Relaxed structures from a DFT study of these cases:
- an O vacancy with added NH near the interface of amorphous HfO2 on amorphous InGa3Zn2O8
- an O vacancy near the interface of amorphous HfO2 on amorphous InGa3Zn2O8

They can include metastable forms and reference structures, such as a clean host or a free molecule. Learned potentials proposed many of the starting structures, and made any amorphous part.

A periodic cell (Ga30HHf40In10NO159Zn20, charge +1, net moment 1 μB), relaxed in r2SCAN:
261
Lattice="11 0 0 0 11 0 0 0 25.96" pbc="T T T"
O 6.317 8.37 0.004
Ga 0.88 4.83 0.209
O 0.632 1.307 0.36
Ga 1.829 9.332 0.55
O 4.524 5.726 0.725
O 4.289 10.976 0.653
O 0.597 7.989 0.789
O 3.473 8.448 0.907
Zn 4.77 1.876 0.992
O 10.282 5.811 0.951
In 9.725 2.434 1.085
O 7.698 9.946 1.338
Zn 7.282 0.844 1.73
O 1.845 5.489 1.694
O 7.189 5.863 1.712
Zn 7.093 7.961 1.796
In 9.788 9.816 1.836
O 1.032 10.341 1.923
Ga 1.4 1.283 2.114
O 6.223 2.611 2.141
Zn 5.725 4.565 2.091
Ga 4.511 9.766 2.092
O 3.156 2.013 2.169
Ga 0.516 6.761 2.276
O 9.065 7.773 2.326
O 0.584 3.023 2.364
O 9.337 0.86 2.466
Ga 8.902 5.596 2.534
In 3.473 6.76 2.462
O 8.89 3.713 2.551
Zn 2.645 3.825 2.697
O 5.239 8.071 2.856
O 5.772 0.052 2.985
O 1.71 7.852 3.159
O 4.249 4.895 3.371
O 3.344 10.161 3.466
Zn 7.556 2.856 3.635
O 10.594 5.784 3.563
Zn 4.052 1.003 3.701
Ga 1.506 9.662 3.724
Ga 0.172 4.056 3.875
O 1.176 0.758 4.044
O 10.306 9.645 3.987
O 8.173 6.05 4.286
In 10.088 0.802 4.496
In 9.066 7.947 4.485
Ga 6.75 10.652 4.473
O 1.905 4.247 4.558
Ga 5.458 7.881 4.707
O 7.109 8.887 4.683
O 8.023 0.983 4.929
O 3.473 6.893 4.865
O 10.233 2.968 5.024
O 6.608 3.556 5.106
Ga 3.467 5.043 5.151
O 3.694 1.977 5.258
Ga 7.214 5.19 5.555
O 1.625 9.336 5.583
O 5.898 6.441 5.722
O 5.879 0.252 5.979
In 1.903 1.271 5.999
Ga 2.755 8.031 6.1
Zn 5.07 2.897 6.176
O 4.569 8.703 6.323
O 10.82 0.342 6.535
O 9.734 7.911 6.451
Zn 0.013 9.331 6.657
Ga 7.473 1.124 6.763
Ga 10.425 3.411 6.793
O 4.08 4.534 6.824
Ga 4.731 10.392 7.097
O 1.043 2.671 7.297
O 7.933 5.192 7.279
O 10.518 5.157 7.289
O 3.028 0.044 7.381
Zn 5.646 7.252 7.409
O 6.32 2.324 7.584
O 9.086 2.319 7.576
Ga 9.107 6.627 7.611
O 2.013 7.457 7.682
O 8.321 10.77 7.79
Ga 9.954 0.626 8.203
Zn 0.912 5.909 8.249
O 7.399 7.658 8.226
O 0.364 9.868 8.645
O 5.773 10.396 8.601
In 7.688 3.613 8.697
Ga 4.208 4.694 8.742
Ga 7.437 9.429 8.843
O 4.527 6.686 8.877
Ga 2.178 10.381 8.882
Zn 1.736 2.71 9.006
O 3.747 2.906 9.115
Zn 5.51 1.512 9.165
O 10.178 6.933 9.203
Ga 2.827 7.426 9.413
O 5.994 4.645 9.534
O 3.439 9.209 9.543
O 2.344 5.508 9.573
O 1.949 0.821 9.96
O 9.944 1.025 10.04
Ga 10.692 8.732 9.999
O 7.195 2.054 10.123
O 8.915 9.38 10.146
In 6.325 6.643 10.161
O 8.835 4.172 10.486
O 6.396 8.827 10.479
O 1.32 7.893 10.573
Ga 4.849 9.9 10.642
O 4.835 0.719 10.746
Ga 9.536 5.889 10.664
O 1.124 3.202 10.756
Ga 8.332 0.88 10.977
In 3.35 2.078 11.118
Zn 0.521 0.507 11.166
O 8.139 6.884 11.184
Ga 1.84 4.895 11.378
Zn 7.292 3.425 11.634
O 3.515 4.093 11.683
O 10.967 5.385 11.669
Ga 7.908 8.81 11.69
O 0.079 9.668 11.828
O 5.162 6.648 11.896
In 10.331 3.138 12.036
O 7.602 10.693 12.191
O 4.446 9.38 12.357
O 8.499 2.016 12.489
Ga 4.817 5.012 12.523
Ga 1.148 8.123 12.462
O 2.072 6.397 12.782
O 2.971 1.132 12.914
O 0.149 1.31 12.919
N 6.158 3.817 13.099
Zn 5.649 8.102 13.16
O 1.233 3.808 13.343
O 10.596 7.513 13.4
O 7.565 8.242 13.393
Zn 10.355 10.463 13.435
Zn 3.417 10.329 13.561
O 9.624 4.262 13.748
Hf 0.182 5.591 13.825
Hf 7.415 0.857 14.039
O 2.129 8.69 14.029
Hf 1.744 2.093 14.106
O 4.253 5.298 14.322
Zn 9.04 7.735 14.538
Hf 3.13 6.94 14.643
O 8.847 10.691 14.692
H 7.062 5.731 14.83
O 5.666 1.807 14.867
O 4.913 7.892 14.948
O 0.277 10.513 15.135
Hf 5.133 3.709 15.195
O 6.181 10.445 15.239
O 8.544 2.147 15.295
O 1.599 5.731 15.301
O 3.04 10.871 15.397
O 3.168 2.936 15.465
O 7.069 5.035 15.501
O 10.017 5.967 15.582
Hf 9.075 4.11 15.744
O 0.669 1.927 15.817
Hf 9.95 0.808 16.085
Hf 1.567 9.443 16.134
O 8.021 7.851 16.163
Hf 4.753 0.512 16.289
Hf 6.189 8.711 16.365
O 2.663 7.653 16.575
O 10.954 8.11 16.771
O 10.912 4.035 16.924
Hf 0.625 6.2 17.023
O 5.414 3.944 17.137
Hf 1.866 2.966 17.188
O 4.729 9.738 17.456
O 8.366 4.298 17.614
O 5.455 7.173 17.596
O 9.919 10.398 17.553
O 6.046 1.146 17.715
O 3.514 1.792 17.846
Hf 9.084 8.487 17.823
O 9.564 1.862 17.859
Hf 6.777 5.596 17.909
O 2.104 10.113 17.886
O 2.121 4.823 17.979
O 7.331 9.569 18.029
Hf 3.636 8.065 18.408
O 1.055 1.78 18.637
O 8.178 6.823 18.729
O 10.714 5.747 18.841
Hf 5.284 2.771 18.856
Hf 10.041 3.657 18.853
O 1.653 7.534 19.01
Hf 10.158 0.479 19.248
Hf 2.695 0.475 19.337
Hf 6.565 10.996 19.365
O 6.061 4.729 19.501
O 3.812 6.405 19.642
O 10.107 8.386 19.59
O 6.97 2.092 19.855
Hf 1.774 5.634 19.904
O 4.673 0.915 19.997
O 3.435 9.418 20.011
O 8.799 4.505 20.173
O 0.814 10.74 20.18
O 8.469 10.813 20.17
O 0.701 3.924 20.288
O 4.17 3.406 20.443
Hf 9.448 6.45 20.444
O 9.862 2.113 20.471
Hf 0.904 8.741 20.551
O 6.222 9.773 21.009
O 2.369 1.597 21.136
Hf 4.72 5.299 21.199
Hf 7.652 3.267 21.343
O 0.396 6.745 21.271
O 8.094 7.662 21.349
Hf 0.573 2.334 21.532
O 2.648 5.559 21.733
Hf 4.407 9.032 21.855
Hf 8.181 9.602 21.865
Hf 4.209 2 22.035
O 6.623 4.877 22.016
O 5.316 7.166 21.993
O 10.327 9.448 21.969
O 2.315 8.406 22.088
O 9.119 5.61 22.413
O 6.23 2.131 22.514
O 4.217 10.945 22.513
O 4.235 3.965 22.913
Hf 7.254 6.642 22.947
O 8.705 2.797 22.995
O 0.48 3.491 23.131
Hf 1.651 6.738 23.08
O 0.449 0.936 23.22
O 7.273 8.67 23.527
O 8.728 10.74 23.525
Hf 10.728 10.148 23.787
Hf 9.642 4.394 23.926
O 3.179 1.696 24.024
O 0.355 8.179 23.966
O 4.299 8.902 24.004
Hf 7.103 2.175 24.424
O 3.13 6.35 24.39
O 0.335 5.772 24.516
O 5.822 5.952 24.471
Hf 3.933 10.838 24.553
O 6.077 0.277 24.669
Hf 1.274 2.179 24.661
O 8.546 6.453 24.691
Hf 4.152 4.472 24.808
O 1.916 10.26 24.936
O 8.043 3.877 25.135
Hf 7.523 9.957 25.174
O 5.423 2.98 25.403
Hf 10.217 7.339 25.404
Hf 4.661 7.446 25.362
O 10.69 3.479 25.532
O 2.343 3.812 25.483
O 9.639 9.388 25.538
Zn 7.214 5.461 25.821
O 8.203 1.224 25.888

A periodic cell (Ga30HHf40In10NO159Zn20, charge +1, net moment 1 μB), relaxed in r2SCAN:
261
Lattice="11 0 0 0 11 0 0 0 25.96" pbc="T T T"
O 6.305 8.394 0.006
Ga 0.878 4.845 0.196
O 0.62 1.313 0.359
Ga 1.82 9.341 0.548
O 4.519 5.738 0.734
O 4.288 10.981 0.658
O 0.568 8.018 0.811
O 3.46 8.454 0.911
Zn 4.767 1.883 0.98
O 10.278 5.825 0.953
In 9.723 2.434 1.074
O 7.698 9.955 1.339
Zn 7.278 0.847 1.724
O 1.834 5.496 1.692
O 7.181 5.86 1.706
Zn 7.087 7.962 1.782
In 9.786 9.814 1.83
O 1.033 10.351 1.93
Ga 1.393 1.284 2.109
O 6.219 2.611 2.139
Zn 5.712 4.566 2.071
Ga 4.504 9.766 2.089
O 3.15 2.012 2.166
Ga 0.509 6.766 2.278
O 9.047 7.776 2.327
O 0.582 3.02 2.369
O 9.338 0.862 2.467
Ga 8.899 5.604 2.516
In 3.468 6.758 2.452
O 8.902 3.717 2.551
Zn 2.621 3.825 2.683
O 5.234 8.069 2.851
O 5.766 0.051 2.986
O 1.708 7.851 3.165
O 4.235 4.879 3.362
O 3.344 10.157 3.475
Zn 7.553 2.863 3.616
O 10.587 5.79 3.568
Zn 4.048 1.005 3.691
Ga 1.505 9.662 3.723
Ga 0.148 4.053 3.87
O 10.297 9.636 3.993
O 1.169 0.754 4.054
O 8.164 6.047 4.271
In 10.08 0.79 4.492
In 9.053 7.941 4.481
Ga 6.74 10.641 4.469
O 1.883 4.235 4.562
Ga 5.45 7.873 4.697
O 7.098 8.877 4.696
O 8.018 0.958 4.937
O 3.469 6.877 4.855
O 10.213 2.958 5.022
O 6.607 3.541 5.099
Ga 3.452 5.027 5.132
O 3.691 1.968 5.258
Ga 7.207 5.182 5.529
O 1.611 9.322 5.584
O 5.895 6.434 5.714
O 5.87 0.227 5.986
In 1.898 1.273 5.995
Ga 2.742 8.014 6.08
Zn 5.066 2.895 6.159
O 4.55 8.688 6.313
O 10.814 0.322 6.544
O 9.702 7.895 6.465
Zn 10.997 9.306 6.648
Ga 7.462 1.097 6.761
Ga 10.397 3.378 6.793
O 4.063 4.53 6.811
Ga 4.713 10.374 7.095
O 7.95 5.163 7.24
O 1.032 2.674 7.295
O 10.512 5.127 7.307
O 3.01 0.03 7.378
Zn 5.613 7.235 7.392
O 6.304 2.299 7.573
O 9.064 2.275 7.569
Ga 9.112 6.586 7.608
O 1.989 7.423 7.66
O 8.3 10.729 7.795
Ga 9.936 0.581 8.2
Zn 0.979 5.819 8.168
O 7.367 7.592 8.273
O 5.744 10.308 8.605
In 7.666 3.607 8.661
Ga 4.189 4.691 8.724
O 0.327 9.819 8.654
Ga 7.415 9.387 8.817
O 4.487 6.702 8.863
Ga 2.141 10.369 8.867
Zn 1.718 2.689 9.005
O 3.732 2.905 9.106
Zn 5.439 1.589 9.159
O 10.108 6.906 9.241
Ga 2.785 7.414 9.402
O 5.985 4.676 9.459
O 2.345 5.48 9.557
O 3.382 9.193 9.556
O 1.892 0.807 9.935
O 9.905 0.958 10.036
Ga 10.676 8.692 10.028
O 7.109 2.147 10.147
In 6.269 6.653 10.132
O 8.877 9.283 10.164
O 8.954 4.053 10.363
O 6.398 8.806 10.497
Ga 9.635 5.74 10.613
O 1.292 7.836 10.581
Ga 4.82 9.896 10.6
O 4.753 0.706 10.664
O 1.204 3.173 10.793
Ga 8.303 1.047 10.963
In 3.299 2.075 11.131
Zn 0.497 0.461 11.166
O 8.059 6.401 11.295
Ga 1.895 4.894 11.394
Zn 7.424 3.575 11.644
O 3.569 4.093 11.674
O 0.018 5.321 11.693
Ga 7.825 9.155 11.698
O 0.045 9.624 11.827
O 5.163 6.63 11.893
In 10.447 3.092 12.138
H 7.969 6.892 12.179
O 7.459 10.882 12.162
O 4.52 9.397 12.347
O 8.563 2.083 12.492
Ga 1.142 8.086 12.473
Ga 4.858 4.991 12.552
O 2.091 6.373 12.79
O 3.036 1.112 12.924
O 0.223 1.25 12.933
N 6.269 3.875 13.114
Zn 5.669 8.06 13.143
O 7.679 8.063 13.128
O 1.259 3.748 13.41
O 10.597 7.447 13.381
Zn 10.384 10.468 13.454
Zn 3.457 10.298 13.57
O 9.629 4.271 13.753
Hf 0.214 5.542 13.868
O 2.138 8.688 14.005
Hf 7.385 0.974 14.081
Hf 1.851 2.038 14.196
O 4.241 5.292 14.324
Zn 9.094 7.705 14.556
O 8.826 10.762 14.625
Hf 3.15 6.957 14.655
O 5.672 1.911 14.919
O 4.939 7.933 14.914
O 0.236 10.474 15.163
O 6.16 10.521 15.217
O 8.521 2.193 15.324
Hf 5.29 3.854 15.254
O 1.621 5.757 15.324
O 3.004 10.917 15.376
O 3.183 2.915 15.521
O 7.024 4.985 15.642
O 10.008 5.972 15.6
Hf 8.883 4.214 15.708
O 0.687 1.892 15.85
Hf 9.943 0.841 16.085
O 8.043 8.018 16.076
Hf 1.558 9.447 16.165
Hf 4.71 0.609 16.294
Hf 6.174 8.778 16.373
O 2.71 7.699 16.567
O 10.967 8.101 16.786
O 10.958 4.051 16.949
Hf 0.615 6.173 17.05
Hf 1.868 2.994 17.209
O 5.285 3.997 17.234
O 4.702 9.79 17.433
O 9.907 10.413 17.542
O 5.481 7.209 17.585
O 6.036 1.171 17.718
O 8.416 4.299 17.679
Hf 9.081 8.506 17.81
O 3.506 1.779 17.873
O 9.572 1.859 17.862
Hf 6.771 5.569 17.874
O 2.071 10.137 17.902
O 2.146 4.859 17.995
O 7.314 9.584 18.038
Hf 3.66 8.075 18.412
O 1.055 1.802 18.671
O 8.194 6.828 18.672
Hf 10.061 3.66 18.839
Hf 5.274 2.785 18.891
O 10.735 5.763 18.872
O 1.68 7.549 19.019
Hf 10.167 0.483 19.247
Hf 6.565 0.019 19.369
Hf 2.696 0.487 19.356
O 6.117 4.709 19.536
O 3.849 6.419 19.643
O 10.111 8.408 19.58
O 6.98 2.094 19.858
Hf 1.793 5.647 19.916
O 4.677 0.938 20.023
O 3.459 9.436 20.005
O 8.849 4.518 20.213
O 0.816 10.751 20.201
O 8.472 10.821 20.166
O 0.732 3.94 20.308
Hf 9.451 6.471 20.44
O 9.871 2.116 20.466
O 4.151 3.434 20.457
Hf 0.905 8.752 20.545
O 6.222 9.796 21.012
O 2.375 1.598 21.153
Hf 4.741 5.319 21.203
Hf 7.647 3.299 21.321
O 0.399 6.766 21.278
O 8.079 7.679 21.333
Hf 0.577 2.344 21.521
O 2.67 5.599 21.743
Hf 4.413 9.05 21.854
Hf 8.179 9.618 21.858
Hf 4.209 2.015 22.044
O 6.632 4.901 22.042
O 5.32 7.188 22.003
O 10.319 9.452 21.974
O 2.318 8.433 22.086
O 9.132 5.666 22.438
O 6.228 2.15 22.515
O 4.221 10.959 22.523
O 4.237 3.982 22.92
O 8.703 2.822 22.976
Hf 7.261 6.669 22.953
O 0.479 3.497 23.133
Hf 1.656 6.766 23.079
O 0.45 0.947 23.223
O 7.27 8.694 23.526
O 8.722 10.763 23.522
Hf 10.72 10.165 23.783
Hf 9.651 4.399 23.908
O 3.18 1.711 24.035
O 0.365 8.202 23.978
O 4.293 8.914 24.007
Hf 7.106 2.194 24.412
O 3.121 6.363 24.404
O 0.335 5.789 24.515
O 5.814 5.968 24.477
Hf 3.932 10.85 24.556
O 6.075 0.299 24.677
Hf 1.271 2.188 24.66
O 8.529 6.495 24.713
Hf 4.148 4.485 24.808
O 1.917 10.278 24.944
O 8.051 3.891 25.124
Hf 7.521 9.974 25.17
O 5.428 3 25.408
Hf 10.214 7.353 25.399
Hf 4.655 7.459 25.359
O 10.69 3.494 25.532
O 2.342 3.82 25.488
O 9.633 9.405 25.535
Zn 7.212 5.466 25.812
O 8.202 1.24 25.887

A periodic cell (Ga30HHf40In10NO159Zn20, charge +1, net moment 1 μB), relaxed in r2SCAN:
261
Lattice="11 0 0 0 11 0 0 0 25.96" pbc="T T T"
O 6.269 8.395 0.017
Ga 0.855 4.841 0.19
O 0.617 1.332 0.388
Ga 1.798 9.36 0.555
O 4.508 5.737 0.738
O 4.282 10.986 0.667
O 0.467 8.103 0.859
O 3.431 8.452 0.91
Zn 4.761 1.889 0.98
O 10.264 5.838 0.955
In 9.732 2.43 1.096
O 7.682 9.959 1.318
Zn 7.268 0.846 1.714
O 1.823 5.513 1.673
O 7.171 5.854 1.702
Zn 7.069 7.959 1.773
In 9.794 9.795 1.815
O 1.058 10.377 1.951
Ga 1.405 1.297 2.132
O 6.21 2.616 2.146
Zn 5.697 4.57 2.067
Ga 4.497 9.768 2.092
O 3.158 2.031 2.182
Ga 0.507 6.775 2.272
O 8.99 7.782 2.335
O 0.587 3.036 2.389
O 9.33 0.841 2.464
Ga 8.888 5.605 2.522
In 3.466 6.763 2.455
O 8.89 3.716 2.557
Zn 2.623 3.845 2.7
O 5.229 8.074 2.856
O 5.778 0.056 2.99
O 1.716 7.85 3.159
O 4.237 4.898 3.38
O 3.357 10.161 3.494
Zn 7.542 2.863 3.625
O 10.581 5.805 3.562
Zn 4.058 1.013 3.699
Ga 1.516 9.658 3.733
Ga 0.159 4.075 3.89
O 10.307 9.626 3.977
O 1.173 0.757 4.071
O 8.162 6.04 4.283
In 10.083 0.787 4.491
In 9.047 7.943 4.488
Ga 6.743 10.642 4.481
O 1.893 4.274 4.572
Ga 5.438 7.867 4.712
O 7.089 8.876 4.71
O 8.02 0.967 4.935
O 3.475 6.904 4.883
O 10.238 2.962 5.033
O 6.62 3.53 5.131
Ga 3.464 5.053 5.164
O 3.689 1.961 5.273
Ga 7.214 5.179 5.55
O 1.63 9.327 5.599
O 5.881 6.414 5.716
O 5.88 0.24 5.999
In 1.902 1.238 6.013
Ga 2.76 8.027 6.135
Zn 5.059 2.894 6.176
O 9.738 7.894 6.45
O 4.578 8.692 6.358
O 10.803 0.318 6.545
Zn 0.01 9.314 6.662
Ga 7.465 1.127 6.762
Ga 10.442 3.391 6.801
O 4.06 4.515 6.845
Ga 4.737 10.383 7.119
O 1.045 2.63 7.328
O 10.546 5.135 7.303
O 7.949 5.186 7.268
O 3.034 0.026 7.403
Zn 5.664 7.228 7.406
O 6.303 2.32 7.598
O 9.076 2.305 7.562
Ga 9.133 6.605 7.612
O 2.037 7.429 7.718
O 8.298 10.76 7.792
Ga 9.932 0.617 8.198
O 7.407 7.645 8.222
Zn 0.945 5.87 8.278
O 0.386 9.823 8.65
In 7.702 3.612 8.677
O 5.752 10.42 8.656
Ga 4.207 4.67 8.766
Ga 7.458 9.412 8.844
O 4.549 6.667 8.878
Ga 2.187 10.337 8.893
Zn 1.774 2.65 9.023
Zn 5.455 1.571 9.192
O 3.789 2.856 9.162
O 10.205 6.897 9.209
O 6.008 4.631 9.544
Ga 2.859 7.389 9.451
O 2.392 5.456 9.603
O 3.454 9.183 9.582
O 1.959 0.771 9.977
O 9.923 1.005 10.029
Ga 10.726 8.683 9.999
O 7.172 2.03 10.104
O 8.952 9.325 10.119
In 6.319 6.637 10.178
O 8.899 4.128 10.419
O 6.439 8.823 10.472
O 1.342 7.836 10.593
Ga 4.899 9.912 10.589
Ga 9.565 5.847 10.662
O 4.853 0.741 10.802
O 1.213 3.142 10.789
Ga 8.33 0.888 11.003
Zn 0.498 0.441 11.143
In 3.292 2.03 11.226
O 8.148 6.831 11.182
Ga 1.886 4.828 11.44
Zn 7.212 3.403 11.558
O 3.602 4.056 11.721
O 10.984 5.309 11.682
Ga 7.971 8.786 11.672
O 5.008 6.787 11.839
O 0.076 9.608 11.844
In 10.29 3.144 12.021
O 7.704 10.648 12.208
O 4.588 9.497 12.37
O 8.384 2.057 12.488
Ga 4.802 5.125 12.524
Ga 1.129 8.052 12.483
O 0.009 1.3 12.818
O 2.095 6.334 12.816
O 2.837 0.956 12.943
N 6.468 4.383 12.979
H 7.113 5.171 13.072
Zn 5.677 8.117 13.161
O 1.285 3.733 13.353
O 10.582 7.422 13.397
O 7.581 8.197 13.358
Zn 10.372 10.422 13.46
Zn 3.442 10.232 13.638
O 9.689 4.203 13.805
Hf 0.232 5.527 13.871
O 2.13 8.645 14.016
Hf 7.418 0.82 14.084
Hf 1.581 1.955 14.12
O 4.268 5.26 14.365
Zn 8.957 7.513 14.559
O 5.718 2.067 14.657
Hf 3.165 6.942 14.702
O 8.914 10.677 14.727
O 4.911 7.981 14.929
O 0.517 10.779 15.041
Hf 5.673 4.032 15.093
O 8.473 2.141 15.331
O 6.113 10.641 15.258
O 1.639 5.705 15.361
O 3.064 2.496 15.494
O 3.284 10.608 15.532
O 7.278 5.082 15.634
O 10.043 5.967 15.607
O 0.443 2.158 15.787
Hf 9.09 4.113 15.809
Hf 9.94 0.851 16.108
Hf 4.597 1.01 16.101
O 7.95 7.93 16.142
Hf 1.554 9.473 16.169
Hf 6.152 8.878 16.427
O 2.706 7.705 16.589
O 10.981 8.117 16.7
O 10.935 4.123 17.032
O 5.373 3.95 17.062
Hf 0.66 6.21 17.083
Hf 1.828 3.002 17.164
O 5.468 7.186 17.525
O 10.109 10.39 17.501
O 5.932 1.211 17.605
O 8.421 4.27 17.727
Hf 9.123 8.508 17.748
Hf 6.833 5.629 17.827
O 9.513 1.838 17.879
O 3.479 1.869 17.886
O 4.926 9.71 17.924
O 7.474 9.709 17.9
O 2.116 10.123 17.898
O 2.163 4.842 18.008
Hf 3.676 8.078 18.437
O 1.031 1.819 18.59
O 8.223 6.857 18.678
Hf 5.258 2.835 18.821
Hf 10.049 3.652 18.898
O 10.735 5.767 18.903
O 1.645 7.518 18.979
Hf 6.392 10.941 19.22
Hf 10.054 0.428 19.259
Hf 2.655 0.513 19.328
O 6.066 4.76 19.443
O 10.127 8.442 19.545
O 3.833 6.457 19.672
O 6.905 2.089 19.797
Hf 1.771 5.63 19.927
O 4.612 0.938 19.991
O 3.238 9.423 20.089
O 8.347 10.805 20.118
O 0.755 10.796 20.185
O 0.713 3.917 20.334
O 8.845 4.533 20.266
O 4.158 3.445 20.436
O 9.837 2.092 20.461
Hf 9.453 6.506 20.45
Hf 0.958 8.779 20.513
O 6.122 9.748 20.927
O 2.346 1.607 21.144
Hf 4.733 5.324 21.187
Hf 7.605 3.257 21.28
O 0.4 6.796 21.268
O 8.039 7.688 21.316
Hf 0.541 2.297 21.53
O 2.651 5.599 21.75
Hf 8.085 9.632 21.807
Hf 4.354 9.047 21.864
O 10.25 9.468 21.936
Hf 4.193 2.012 22.007
O 6.631 4.901 21.991
O 5.28 7.182 22.018
O 2.269 8.443 22.153
O 6.212 2.143 22.502
O 9.132 5.726 22.482
O 4.213 10.963 22.523
O 8.692 2.808 22.933
O 4.23 3.974 22.905
Hf 7.225 6.678 22.947
O 0.469 3.475 23.131
Hf 1.618 6.766 23.08
O 0.412 0.934 23.232
O 7.169 8.715 23.486
O 8.649 10.768 23.488
Hf 10.645 10.152 23.74
Hf 9.652 4.37 23.863
O 3.16 1.717 24.024
O 0.321 8.207 23.979
O 4.263 8.922 24.017
Hf 7.092 2.201 24.398
O 3.086 6.358 24.414
O 0.298 5.79 24.518
O 5.779 5.964 24.467
Hf 3.913 10.861 24.559
O 6.058 0.315 24.687
Hf 1.258 2.17 24.668
O 8.448 6.612 24.744
Hf 4.126 4.477 24.789
O 8.018 3.935 25.046
O 1.912 10.302 24.959
Hf 7.481 9.956 25.137
O 5.416 3.004 25.404
Hf 10.174 7.354 25.397
Hf 4.617 7.453 25.353
O 10.658 3.493 25.528
O 2.317 3.816 25.479
O 9.579 9.42 25.501
Zn 7.192 5.484 25.801
O 8.186 1.284 25.899
